Relaxed structures from a DFT study of Pt on Si's site at the perfect 60° dislocation in Si (Fd-3m)

They can include metastable forms and reference structures, such as a clean host or a free molecule. Learned potentials proposed many of the starting structures, and made any amorphous part.

The defect in the dipole's cell (PtSi575), relaxed in r2SCAN:
576
Lattice="18.2425 -18.9558 -1.0481 21.6862 18.9558 0.6063 0 0 15.3992" pbc="T T T"
Si 17.628 -2.763 -0.057
Si 23.805 -0.427 -0.149
Si 25.939 0.404 -0.132
Si 19.811 -16.201 -0.002
Si 15.436 -15.433 0.037
Si 22.099 -15.402 0.015
Si 15.478 -3.599 0.006
Si 22.1 -3.573 -0.024
Si 24.307 -2.757 0.003
Si 15.62 -13.084 0.118
Si 22.268 -13.034 0.066
Si 17.83 -12.255 0.078
Si 24.544 -12.272 0.111
Si 17.882 -9.895 0.099
Si 24.592 -9.877 0.11
Si 20.094 -9.091 0.079
Si 13.496 -6.835 0.138
Si 20.043 -6.729 0.051
Si 26.842 -6.649 0.131
Si 15.638 -5.952 0.083
Si 22.255 -5.935 0.054
Si 11.297 -3.18 0.139
Si 13.532 -9.154 0.165
Si 26.849 -9.076 0.172
Si 29.094 -5.756 0.198
Si 29.094 -3.301 0.161
Si 11.333 -9.887 0.329
Si 10.893 -0.931 0.328
Si 31.533 -2.627 0.355
Si 32.209 -0.313 0.446
Si 9.125 -6.147 0.47
Si 38.785 -0.426 0.503
Si 34.483 0.4 0.509
Si 6.911 -6.793 0.589
Si 9.142 -3.86 0.579
Si 4.988 -2.746 0.747
Si 34.887 2.743 0.683
Si 30.754 3.826 0.876
Si 33.011 6.762 0.866
Si 5.431 -0.41 0.962
Si 7.707 0.31 1.034
Si 1.136 0.411 0.964
Si 30.796 6.114 0.986
Si 8.397 2.619 1.131
Si 28.598 9.855 1.118
Si 29.049 0.842 1.347
Si 10.847 3.29 1.345
Si 10.843 5.743 1.3
Si 26.471 6.741 1.274
Si 13.088 9.059 1.32
Si 26.416 9.079 1.268
Si 24.303 13.063 1.337
Si 28.632 3.096 1.439
Si 17.683 5.91 1.437
Si 24.306 5.921 1.392
Si 13.097 6.633 1.365
Si 19.895 6.705 1.433
Si 19.841 9.069 1.4
Si 15.345 9.861 1.377
Si 22.052 9.873 1.371
Si 22.097 12.233 1.389
Si 15.389 12.256 1.373
Si 17.664 13.019 1.411
Si 24.456 15.416 1.409
Si 15.631 2.724 1.501
Si 17.841 3.544 1.521
Si 24.461 3.573 1.505
Si 17.827 15.388 1.458
Si 20.113 16.186 1.468
Si 22.312 2.738 1.558
Si 13.978 -0.457 1.676
Si 20.532 -0.419 1.743
Si 16.118 0.387 1.669
Si 27.146 -0.329 1.836
Si 22.705 0.395 1.761
Si 16.493 -16.236 1.942
Si 18.736 -15.402 1.929
Si 18.754 -3.572 1.885
Si 14.377 -2.808 1.925
Si 20.938 -2.767 1.879
Si 18.919 -13.042 1.992
Si 21.16 -12.242 1.991
Si 21.213 -9.875 2.004
Si 16.791 -9.099 2.031
Si 23.452 -9.088 2.025
Si 16.735 -6.746 2.009
Si 23.414 -6.71 1.992
Si 18.919 -5.932 1.969
Si 25.648 -5.897 2.034
Si 12.364 -3.906 2.043
Si 25.534 -3.516 1.961
Si 27.773 -2.633 2.03
Si 14.571 -12.262 2.055
Si 14.607 -9.925 2.085
Si 27.974 -9.923 2.116
Si 30.229 -6.621 2.145
Si 12.434 -6.188 2.115
Si 32.519 -5.88 2.247
Si 10.234 -9.162 2.292
Si 32.638 -3.492 2.283
Si 34.984 -2.761 2.344
Si 31.209 0.686 2.318
Si 10.228 -6.862 2.357
Si 35.49 -0.428 2.428
Si 37.759 0.379 2.446
Si 5.865 -5.966 2.535
Si 8.124 -2.952 2.539
Si 5.937 -3.638 2.637
Si 31.749 2.934 2.733
Si 33.949 3.615 2.653
Si 10.846 -0.895 2.774
Si 34.053 5.944 2.759
Si 2.182 -0.398 2.889
Si 4.471 0.407 2.929
Si 8.566 -0.67 2.954
Si 4.945 2.743 2.988
Si 29.711 6.829 2.958
Si 29.696 9.131 3.02
Si 7.295 3.465 3.057
Si 7.417 5.856 3.093
Si 27.547 6.046 3.229
Si 9.708 6.597 3.2
Si 11.963 9.901 3.227
Si 25.321 9.908 3.19
Si 25.35 12.241 3.236
Si 12.156 2.625 3.326
Si 14.291 5.876 3.312
Si 16.527 6.689 3.35
Si 23.2 6.723 3.315
Si 16.485 9.07 3.312
Si 23.142 9.076 3.287
Si 18.724 9.857 3.325
Si 18.773 12.226 3.333
Si 21.014 13.026 3.325
Si 14.406 3.494 3.392
Si 27.627 3.729 3.415
Si 21.015 5.912 3.364
Si 21.186 15.388 3.382
Si 23.429 16.22 3.361
Si 12.692 0.306 3.504
Si 18.997 2.746 3.473
Si 25.55 2.787 3.453
Si 21.179 3.554 3.461
Si 17.222 -0.425 3.639
Si 19.384 0.398 3.639
Si 23.902 -0.401 3.717
Si 26.061 0.474 3.741
Si 19.805 -16.199 3.847
Si 22.105 -3.561 3.826
Si 17.636 -2.768 3.8
Si 15.463 -15.433 3.887
Si 22.091 -15.397 3.863
Si 22.265 -13.031 3.915
Si 17.836 -12.253 3.927
Si 17.885 -9.893 3.949
Si 20.097 -9.088 3.928
Si 20.047 -6.724 3.899
Si 15.64 -5.956 3.939
Si 22.259 -5.928 3.903
Si 15.489 -3.601 3.852
Si 11.222 -2.996 3.852
Si 24.319 -2.748 3.855
Si 15.627 -13.078 3.959
Si 24.541 -12.27 3.958
Si 24.589 -9.878 3.959
Si 13.542 -9.181 4.044
Si 26.847 -9.081 4.022
Si 13.511 -6.87 4.042
Si 26.837 -6.657 3.981
Si 29.09 -5.77 4.044
Si 29.079 -3.322 4.002
Si 11.337 -9.903 4.183
Si 31.508 -2.651 4.198
Si 32.09 -0.323 4.241
Si 9.136 -6.092 4.308
Si 34.418 0.402 4.333
Si 6.922 -6.75 4.432
Si 9.136 -3.794 4.404
Si 38.796 -0.431 4.359
Si 34.926 2.731 4.541
Si 5.012 -2.746 4.609
Si 30.8 3.784 4.736
Si 33.014 6.745 4.719
Si 1.125 0.415 4.81
Si 30.801 6.083 4.839
Si 5.529 -0.421 4.85
Si 7.875 0.29 4.97
Si 8.43 2.626 4.991
Si 28.599 9.898 4.966
Si 26.42 6.871 5.108
Si 26.392 9.178 5.111
Si 10.86 3.298 5.203
Si 10.849 5.747 5.154
Si 24.299 5.943 5.241
Si 13.101 6.635 5.216
Si 13.091 9.06 5.172
Si 15.347 9.858 5.229
Si 22.054 9.875 5.221
Si 22.099 12.236 5.24
Si 15.393 12.251 5.227
Si 24.31 13.058 5.187
Si 28.728 2.973 5.32
Si 17.681 5.908 5.29
Si 19.896 6.704 5.287
Si 19.842 9.07 5.252
Si 17.667 13.014 5.262
Si 17.832 15.381 5.309
Si 24.471 15.414 5.266
Si 20.115 16.182 5.318
Si 15.624 2.727 5.354
Si 22.299 2.752 5.404
Si 17.842 3.541 5.382
Si 24.442 3.588 5.357
Si 13.847 -0.499 5.501
Si 16.015 0.378 5.508
Si 20.546 -0.416 5.577
Si 22.705 0.408 5.581
Si 18.761 -3.572 5.739
Si 20.943 -2.763 5.73
Si 27.24 -0.327 5.714
Si 16.498 -16.235 5.801
Si 18.741 -15.405 5.787
Si 18.919 -13.044 5.845
Si 21.16 -12.243 5.844
Si 23.414 -6.708 5.843
Si 18.929 -5.931 5.82
Si 12.294 -3.732 5.806
Si 25.538 -3.513 5.812
Si 14.382 -2.808 5.764
Si 14.594 -12.273 5.909
Si 14.629 -9.947 5.945
Si 21.213 -9.875 5.856
Si 16.8 -9.095 5.882
Si 23.452 -9.088 5.876
Si 16.746 -6.74 5.86
Si 12.389 -6.057 5.931
Si 25.649 -5.895 5.885
Si 27.785 -2.645 5.879
Si 27.974 -9.92 5.967
Si 30.229 -6.618 5.996
Si 10.242 -9.136 6.129
Si 32.519 -5.877 6.096
Si 32.64 -3.488 6.13
Si 10.223 -6.835 6.195
Si 34.985 -2.761 6.189
Si 31.371 0.652 6.232
Si 35.467 -0.425 6.254
Si 37.75 0.381 6.285
Si 5.88 -5.947 6.392
Si 8.186 -2.945 6.413
Si 29.092 0.879 6.408
Si 5.981 -3.619 6.502
Si 34.01 3.626 6.511
Si 31.829 2.938 6.587
Si 34.075 5.953 6.611
Si 2.161 -0.399 6.722
Si 4.431 0.415 6.741
Si 4.941 2.747 6.829
Si 29.712 6.862 6.786
Si 8.769 -0.721 6.911
Si 7.293 3.478 6.898
Si 7.415 5.864 6.939
Si 29.703 9.161 6.856
Si 27.507 6.191 7.024
Si 9.707 6.602 7.05
Si 27.573 3.91 7.086
Si 23.145 9.086 7.142
Si 11.964 9.903 7.078
Si 25.321 9.932 7.064
Si 25.359 12.263 7.1
Si 12.157 2.596 7.185
Si 14.4 3.485 7.246
Si 14.288 5.87 7.165
Si 21.023 5.916 7.22
Si 16.524 6.687 7.202
Si 23.205 6.732 7.172
Si 16.484 9.067 7.164
Si 18.723 9.855 7.177
Si 18.772 12.224 7.186
Si 21.011 13.024 7.177
Si 21.179 15.385 7.233
Si 23.418 16.216 7.205
Si 19.019 2.751 7.333
Si 25.573 2.799 7.276
Si 21.209 3.557 7.331
Si 12.756 0.282 7.429
Si 17.226 -0.416 7.458
Si 23.828 -0.399 7.543
Si 19.403 0.402 7.474
Si 25.966 0.448 7.544
Si 17.631 -2.758 7.645
Si 19.811 -16.204 7.703
Si 22.099 -15.404 7.717
Si 15.481 -3.593 7.707
Si 22.108 -3.559 7.676
Si 24.317 -2.738 7.701
Si 15.472 -15.434 7.755
Si 15.632 -13.082 7.821
Si 22.268 -13.035 7.768
Si 17.838 -12.251 7.78
Si 24.544 -12.272 7.812
Si 17.887 -9.891 7.801
Si 24.592 -9.877 7.811
Si 20.098 -9.086 7.781
Si 13.502 -6.825 7.837
Si 20.048 -6.722 7.752
Si 26.843 -6.65 7.831
Si 15.644 -5.946 7.784
Si 22.26 -5.925 7.755
Si 11.3 -3.172 7.838
Si 13.543 -9.143 7.863
Si 26.849 -9.076 7.873
Si 29.096 -5.759 7.896
Si 29.095 -3.305 7.855
Si 11.344 -9.869 8.025
Si 10.893 -0.924 8.029
Si 31.536 -2.636 8.053
Si 9.13 -6.133 8.17
Si 38.785 -0.426 8.214
Si 32.22 -0.326 8.154
Si 34.494 0.395 8.214
Si 6.913 -6.767 8.286
Si 9.145 -3.849 8.279
Si 4.988 -2.745 8.448
Si 34.939 2.731 8.412
Si 30.819 3.859 8.525
Si 33.029 6.782 8.555
Si 5.43 -0.41 8.662
Si 7.706 0.31 8.734
Si 1.138 0.408 8.67
Si 30.816 6.145 8.668
Si 29.042 0.941 8.85
Si 8.396 2.619 8.831
Si 28.597 9.888 8.814
Si 28.661 3.201 8.958
Si 10.844 3.29 9.044
Si 10.842 5.743 9
Si 26.432 6.859 8.985
Si 13.089 9.059 9.022
Si 26.396 9.167 8.98
Si 24.304 13.064 9.045
Si 17.684 5.912 9.14
Si 24.31 5.942 9.096
Si 13.097 6.633 9.066
Si 19.897 6.708 9.138
Si 19.842 9.071 9.103
Si 15.346 9.86 9.08
Si 22.053 9.876 9.075
Si 22.097 12.235 9.092
Si 15.391 12.255 9.079
Si 17.665 13.018 9.114
Si 24.456 15.416 9.113
Si 15.632 2.727 9.204
Si 17.842 3.547 9.228
Si 24.532 3.596 9.226
Si 17.828 15.388 9.164
Si 20.114 16.185 9.172
Si 22.367 2.758 9.275
Si 13.979 -0.453 9.378
Si 20.556 -0.405 9.445
Si 16.118 0.39 9.372
Si 27.199 -0.279 9.489
Si 22.738 0.413 9.464
Si 18.743 -15.401 9.64
Si 18.763 -3.563 9.586
Si 14.38 -2.802 9.626
Si 20.948 -2.755 9.58
Si 16.503 -16.238 9.664
Si 18.922 -13.04 9.695
Si 21.162 -12.238 9.693
Si 21.217 -9.87 9.705
Si 16.794 -9.095 9.731
Si 23.456 -9.079 9.725
Si 16.739 -6.741 9.71
Si 23.422 -6.698 9.691
Si 18.924 -5.925 9.669
Si 25.657 -5.879 9.732
Si 12.368 -3.897 9.742
Si 25.551 -3.491 9.657
Si 27.791 -2.598 9.717
Si 14.574 -12.258 9.753
Si 14.609 -9.922 9.785
Si 27.974 -9.922 9.817
Si 30.228 -6.618 9.847
Si 12.441 -6.178 9.815
Si 10.247 -9.139 9.986
Si 32.517 -5.877 9.951
Si 32.633 -3.488 9.99
Si 34.98 -2.759 10.049
Si 31.158 0.727 9.963
Si 10.237 -6.844 10.056
Si 35.473 -0.425 10.148
Si 5.865 -5.962 10.242
Si 8.124 -2.95 10.241
Si 37.75 0.381 10.156
Si 5.937 -3.635 10.34
Si 31.737 2.958 10.407
Si 33.948 3.624 10.35
Si 10.845 -0.894 10.475
Si 34.054 5.95 10.451
Si 2.185 -0.4 10.594
Si 4.473 0.405 10.632
Si 29.728 6.888 10.63
Si 8.566 -0.668 10.655
Si 4.946 2.742 10.69
Si 29.709 9.178 10.709
Si 7.295 3.464 10.758
Si 7.418 5.856 10.793
Si 27.56 6.133 10.876
Si 9.708 6.598 10.901
Si 11.963 9.903 10.928
Si 25.319 9.921 10.924
Si 12.153 2.625 11.026
Si 27.821 3.849 10.994
Si 14.29 5.876 11.012
Si 23.204 6.724 11.023
Si 16.485 9.07 11.014
Si 23.143 9.078 10.993
Si 18.724 9.857 11.028
Si 18.774 12.225 11.036
Si 25.349 12.251 10.955
Si 21.015 13.026 11.028
Si 14.402 3.494 11.091
Si 21.019 5.914 11.068
Si 16.526 6.69 11.051
Si 21.188 15.387 11.086
Si 23.431 16.217 11.066
Si 12.69 0.306 11.205
Si 19.011 2.747 11.173
Si 25.72 2.847 11.174
Si 21.199 3.556 11.163
Si 17.227 -0.424 11.338
Si 19.393 0.399 11.337
Si 23.965 -0.365 11.411
Si 26.142 0.523 11.432
Si 22.123 -3.542 11.525
Si 17.636 -2.768 11.5
Si 19.811 -16.198 11.553
Si 15.439 -15.432 11.593
Si 22.096 -15.395 11.566
Si 22.267 -13.03 11.616
Si 17.832 -12.252 11.628
Si 17.886 -9.89 11.649
Si 20.1 -9.082 11.628
Si 20.054 -6.715 11.598
Si 15.636 -5.96 11.639
Si 22.269 -5.913 11.602
Si 15.488 -3.604 11.551
Si 11.221 -2.995 11.553
Si 24.341 -2.72 11.554
Si 15.619 -13.078 11.661
Si 24.542 -12.267 11.658
Si 24.592 -9.874 11.659
Si 13.531 -9.19 11.742
Si 26.848 -9.075 11.722
Si 13.507 -6.877 11.742
Si 26.839 -6.649 11.679
Si 29.087 -5.759 11.743
Si 29.079 -3.306 11.699
Si 11.322 -9.917 11.878
Si 31.493 -2.627 11.896
Si 31.995 -0.277 11.932
Si 9.136 -6.094 12.01
Si 34.358 0.416 12.035
Si 6.923 -6.754 12.135
Si 9.135 -3.796 12.106
Si 38.795 -0.432 12.062
Si 5.013 -2.748 12.314
Si 34.887 2.741 12.252
Si 30.628 3.774 12.334
Si 32.994 6.725 12.407
Si 1.125 0.416 12.511
Si 30.77 6.07 12.507
Si 5.532 -0.423 12.553
Si 7.877 0.289 12.672
Si 8.431 2.625 12.692
Si 28.603 9.893 12.669
Si 26.454 6.82 12.824
Si 26.41 9.14 12.825
Si 10.859 3.297 12.903
Si 10.849 5.747 12.854
Si 24.315 5.935 12.943
Si 13.1 6.636 12.916
Si 13.09 9.061 12.872
Si 15.346 9.86 12.93
Si 22.054 9.873 12.925
Si 22.1 12.234 12.943
Si 15.391 12.253 12.928
Si 24.311 13.058 12.903
Si 15.621 2.724 13.049
Pt 28.61 2.818 12.951
Si 24.501 3.583 13.047
Si 17.681 5.906 12.99
Si 19.895 6.703 12.988
Si 19.841 9.068 12.953
Si 17.665 13.014 12.963
Si 17.83 15.381 13.011
Si 24.473 15.414 12.975
Si 20.113 16.182 13.019
Si 22.343 2.753 13.094
Si 17.839 3.538 13.074
Si 13.846 -0.504 13.199
Si 16.013 0.375 13.204
Si 20.561 -0.414 13.27
Si 22.728 0.407 13.272
Si 18.764 -3.572 13.437
Si 20.947 -2.762 13.427
Si 27.266 -0.278 13.448
Si 16.488 -16.233 13.498
Si 18.735 -15.402 13.485
Si 18.917 -13.042 13.543
Si 21.16 -12.24 13.543
Si 23.42 -6.7 13.541
Si 18.929 -5.931 13.519
Si 12.29 -3.74 13.506
Si 25.553 -3.491 13.513
Si 14.378 -2.813 13.463
Si 14.578 -12.274 13.607
Si 14.621 -9.949 13.644
Si 21.215 -9.871 13.554
Si 16.795 -9.096 13.58
Si 23.456 -9.082 13.575
Si 16.745 -6.742 13.559
Si 12.382 -6.067 13.631
Si 25.657 -5.88 13.584
Si 27.804 -2.612 13.584
Si 27.975 -9.918 13.666
Si 30.227 -6.612 13.694
Si 10.232 -9.157 13.83
Si 32.515 -5.867 13.793
Si 32.631 -3.473 13.825
Si 10.217 -6.852 13.894
Si 34.979 -2.755 13.887
Si 35.444 -0.415 13.942
Si 37.735 0.384 13.979
Si 31.302 0.696 13.953
Si 5.882 -5.957 14.097
Si 8.185 -2.949 14.114
Si 5.982 -3.627 14.205
Si 33.908 3.642 14.191
Si 31.677 2.987 14.25
Si 34.053 5.957 14.31
Si 2.163 -0.396 14.421
Si 4.433 0.417 14.44
Si 29.038 0.94 14.357
Si 4.946 2.748 14.53
Si 29.712 6.822 14.483
Si 8.769 -0.725 14.613
Si 7.295 3.479 14.598
Si 7.417 5.865 14.638
Si 29.695 9.127 14.555
Si 27.556 6.01 14.698
Si 9.708 6.604 14.749
Si 23.149 9.078 14.841
Si 11.963 9.907 14.777
Si 25.335 9.899 14.772
Si 25.366 12.239 14.806
Si 12.156 2.593 14.883
Si 14.399 3.482 14.943
Si 27.641 3.685 14.862
Si 14.287 5.868 14.863
Si 21.025 5.91 14.917
Si 16.522 6.685 14.9
Si 23.21 6.724 14.868
Si 16.482 9.065 14.862
Si 18.721 9.854 14.876
Si 18.77 12.222 14.885
Si 21.01 13.022 14.876
Si 21.179 15.383 14.932
Si 23.416 16.221 14.906
Si 19.013 2.746 15.018
Si 25.552 2.746 14.995
Si 21.203 3.55 15.006
Si 12.755 0.278 15.127
Si 17.224 -0.42 15.152
Si 19.402 0.397 15.164
